Relaxed structures from a DFT study of the aqueous equilibrium [TiF6]²⁻ + F⁻ ⇌ [TiF7]³⁻

They can include metastable forms and fragments. Learned potentials proposed many of the starting structures.

A dissolved species (7 F and 1 Ti atoms, charge -3, singlet), relaxed in B3LYP-D4 in a continuum of water:
8
pbc="F F F"
Ti 0 0 0
F 1.461 0.86 1.052
F 0.997 -1.613 -0.081
F -0.361 -0.325 1.935
F -0.998 1.612 0.083
F -0.685 -0.319 -1.846
F 1.275 0.842 -1.286
F -1.688 -1.057 0.143

A dissolved species (7 F and 1 Ti atoms, charge -3, singlet), relaxed in B3LYP-D4 in a continuum of water:
8
pbc="F F F"
Ti 0.018 -0.036 -0.001
F 0.073 -1.637 -1.155
F -0.566 -0.105 1.861
F -1.87 -0.429 -0.295
F 1.269 -1.311 0.848
F 1.623 1.026 0.3
F -0.771 1.79 0.241
F 0.225 0.702 -1.798

A dissolved species with 12 outer waters (7 F, 24 H, 12 O and 1 Ti atoms, charge -3, singlet), relaxed in B3LYP-D4 in a continuum of water:
44
pbc="F F F"
Ti -0.136 -0.269 -0.608
F 1.501 0.637 0.283
F 0.709 -1.907 -0.661
F -0.206 -0.608 1.354
F -0.911 1.453 -0.543
F -0.934 -0.851 -2.414
F 1.009 0.423 -2.016
F -1.926 -0.909 -0.275
O 1.381 1.925 2.603
H 1.375 1.396 1.768
H 1.683 1.304 3.283
O -1.653 -0.204 3.582
H -1.551 0.771 3.677
H -1.09 -0.407 2.801
O -1.218 2.564 3.406
H -1.773 2.6 2.592
H -0.302 2.398 3.083
O 1.003 -2.197 -3.856
H 0.334 -1.695 -3.344
H 1.843 -1.972 -3.414
O -2.746 -2.817 -2.598
H -2.097 -2.089 -2.455
H -2.469 -3.226 -3.43
O 2.684 2.742 -0.915
H 3.081 3.154 -0.134
H 2.217 1.95 -0.564
O 1.742 -2.237 2.294
H 1.035 -1.642 1.949
H 1.877 -1.956 3.21
O 3.271 -0.968 -2.389
H 2.489 -0.383 -2.262
H 3.507 -1.212 -1.472
O -3.684 -0.183 1.635
H -3.088 -0.496 0.915
H -3.113 -0.242 2.434
O -2.82 2.44 1.119
H -3.263 1.584 1.324
H -2.133 2.174 0.471
O -1.75 1.027 -4.135
H -2.164 0.526 -4.853
H -1.437 0.339 -3.503
O 3.621 -1.007 0.521
H 3.167 -1.613 1.143
H 2.932 -0.318 0.393

A dissolved species with 12 outer waters (7 F, 24 H, 12 O and 1 Ti atoms, charge -3, singlet), relaxed in B3LYP-D4 in a continuum of water:
44
pbc="F F F"
Ti -0.359 -1.159 0.175
F 1.142 -0.915 1.515
F 0.428 -2.803 -0.18
F -0.931 -1.998 1.915
F -0.987 0.528 0.767
F -0.756 -1.141 -1.739
F 1.057 -0.058 -0.73
F -2.258 -1.587 0.014
O 3.708 -1.236 0.918
H 2.751 -1.238 1.164
H 3.825 -0.313 0.612
O -3.848 -0.03 -1.479
H -3.284 -0.582 -0.886
H -3.569 -0.318 -2.373
O -2.483 2.38 -1.858
H -2.985 1.559 -1.645
H -2.181 2.733 -0.993
O -1.214 3.207 0.54
H -1.057 2.252 0.697
H -0.421 3.512 0.044
O -2.417 -0.889 -3.771
H -2.133 -0.105 -4.265
H -1.746 -0.99 -3.052
O 0.95 3.919 -1.108
H 0.73 3.153 -1.701
H 0.712 4.706 -1.62
O 3.793 -2.802 -1.346
H 4.728 -3.008 -1.494
H 3.788 -2.238 -0.533
O -3.222 -3.225 2.467
H -2.397 -2.749 2.2
H -3.005 -3.628 3.32
O 3.1 1.456 0.108
H 2.778 1.655 1.011
H 2.356 0.928 -0.263
O 1.697 1.446 2.596
H 2.227 1.253 3.383
H 1.433 0.56 2.245
O 0.15 1.733 -2.549
H -0.81 1.877 -2.373
H 0.411 1.002 -1.943
O 0.467 -2.171 4.18
H -0.195 -2.619 4.727
H 0.028 -2.061 3.302
